Relaxed structures from a DFT study of gaseous Si(OtBu)3; name: tris(tert-butoxo)silicon

They can include metastable forms and fragments. An ion may have rearranged or come apart. Learned potentials proposed many of the starting structures.

The neutral form of Si(OtBu)3 (12 C, 27 H, 3 O and 1 Si atoms, doublet), relaxed in ωB97X-D3(BJ):
43
pbc="F F F"
Si 0.418 0.275 0.382
C -3.019 0.901 0.566
C -1.851 1.882 0.68
C -2.191 3.218 0.02
C -1.453 2.09 2.144
O -0.743 1.345 -0.068
H -3.275 0.741 -0.493
H -2.746 -0.068 1.008
H -3.907 1.294 1.086
H -1.334 3.906 0.086
H -2.431 3.064 -1.043
H -3.058 3.687 0.511
H -1.208 1.129 2.621
H -2.283 2.549 2.704
H -0.577 2.752 2.214
C 2.255 1.772 -1.685
C 1.664 0.427 -2.116
C 2.746 -0.467 -2.721
C 0.509 0.629 -3.098
O 1.157 -0.287 -0.973
H 3.048 1.621 -0.936
H 2.689 2.294 -2.552
H 1.477 2.418 -1.25
H 3.559 -0.626 -1.996
H 3.168 -0.01 -3.629
H 2.322 -1.448 -2.986
H 0.86 1.133 -4.013
H 0.077 -0.344 -3.378
H -0.28 1.24 -2.635
C 1.684 -2.223 1.816
C 0.2 -2.301 1.448
C -0.624 -2.796 2.637
C -0.013 -3.194 0.225
O -0.309 -0.99 1.137
H 2.059 -3.217 2.104
H 2.278 -1.866 0.96
H 1.835 -1.534 2.661
H -1.693 -2.806 2.378
H -0.482 -2.131 3.503
H -0.322 -3.816 2.923
H -1.08 -3.218 -0.043
H 0.553 -2.802 -0.633
H 0.32 -4.223 0.433

The cation of Si(OtBu)3 (12 C, 27 H, 3 O and 1 Si atoms, charge +1, singlet), relaxed in ωB97X-D3(BJ):
43
pbc="F F F"
Si -0.009 -0.005 -0.008
C -3.11 0.979 0.614
C -1.923 1.928 0.713
C -2.197 3.268 0.048
C -1.415 2.083 2.14
O -0.811 1.335 -0.092
H -3.404 0.831 -0.436
H -2.879 0.004 1.071
H -3.969 1.407 1.151
H -1.304 3.908 0.078
H -2.501 3.128 -1
H -3.011 3.782 0.579
H -1.19 1.105 2.591
H -2.188 2.568 2.755
H -0.515 2.715 2.166
C 2.253 1.766 -1.647
C 1.704 0.456 -2.193
C 2.799 -0.451 -2.732
C 0.581 0.667 -3.199
O 1.129 -0.302 -1.039
H 3.009 1.577 -0.87
H 2.735 2.331 -2.459
H 1.449 2.393 -1.232
H 3.564 -0.637 -1.964
H 3.284 0.03 -3.595
H 2.382 -1.414 -3.061
H 0.975 1.176 -4.091
H 0.157 -0.297 -3.518
H -0.218 1.297 -2.778
C 1.685 -2.184 1.818
C 0.215 -2.386 1.477
C -0.604 -2.818 2.683
C 0.014 -3.306 0.281
O -0.344 -1.048 1.108
H 2.122 -3.138 2.148
H 2.254 -1.839 0.941
H 1.798 -1.457 2.637
H -1.67 -2.894 2.423
H -0.489 -2.102 3.51
H -0.26 -3.804 3.028
H -1.052 -3.372 0.015
H 0.588 -2.957 -0.591
H 0.364 -4.318 0.531

The anion of Si(OtBu)3 (12 C, 27 H, 3 O and 1 Si atoms, charge -1, singlet), relaxed in ωB97X-D3(BJ):
43
pbc="F F F"
Si -0.373 0.146 -1.292
C -1.411 -0.845 1.711
C -2.414 -0.72 0.553
C -3.302 -1.973 0.516
C -3.289 0.527 0.756
O -1.782 -0.647 -0.709
H -0.746 0.028 1.733
H -0.781 -1.737 1.58
H -1.947 -0.923 2.674
H -2.68 -2.868 0.353
H -3.866 -2.099 1.457
H -4.016 -1.899 -0.32
H -4.011 0.61 -0.073
H -2.653 1.423 0.749
H -3.847 0.477 1.708
C 2.463 -2.199 0.458
C 1.629 -1.75 -0.751
C 0.692 -2.893 -1.179
C 2.567 -1.384 -1.915
O 0.898 -0.62 -0.337
H 1.798 -2.453 1.299
H 3.086 -3.079 0.219
H 3.122 -1.377 0.783
H 0.085 -2.582 -2.044
H 1.266 -3.798 -1.448
H -0.001 -3.138 -0.36
H 1.973 -1.01 -2.763
H 3.256 -0.583 -1.6
H 3.165 -2.253 -2.242
C 1.499 2.652 -1.228
C 0.52 2.529 -0.048
C 1.3 2.169 1.228
C -0.207 3.868 0.15
O -0.473 1.557 -0.273
H 2.225 3.464 -1.043
H 0.952 2.864 -2.159
H 2.049 1.711 -1.372
H 1.754 1.175 1.104
H 2.087 2.914 1.446
H 0.611 2.127 2.088
H -0.93 3.779 0.977
H -0.766 4.128 -0.764
H 0.498 4.685 0.382
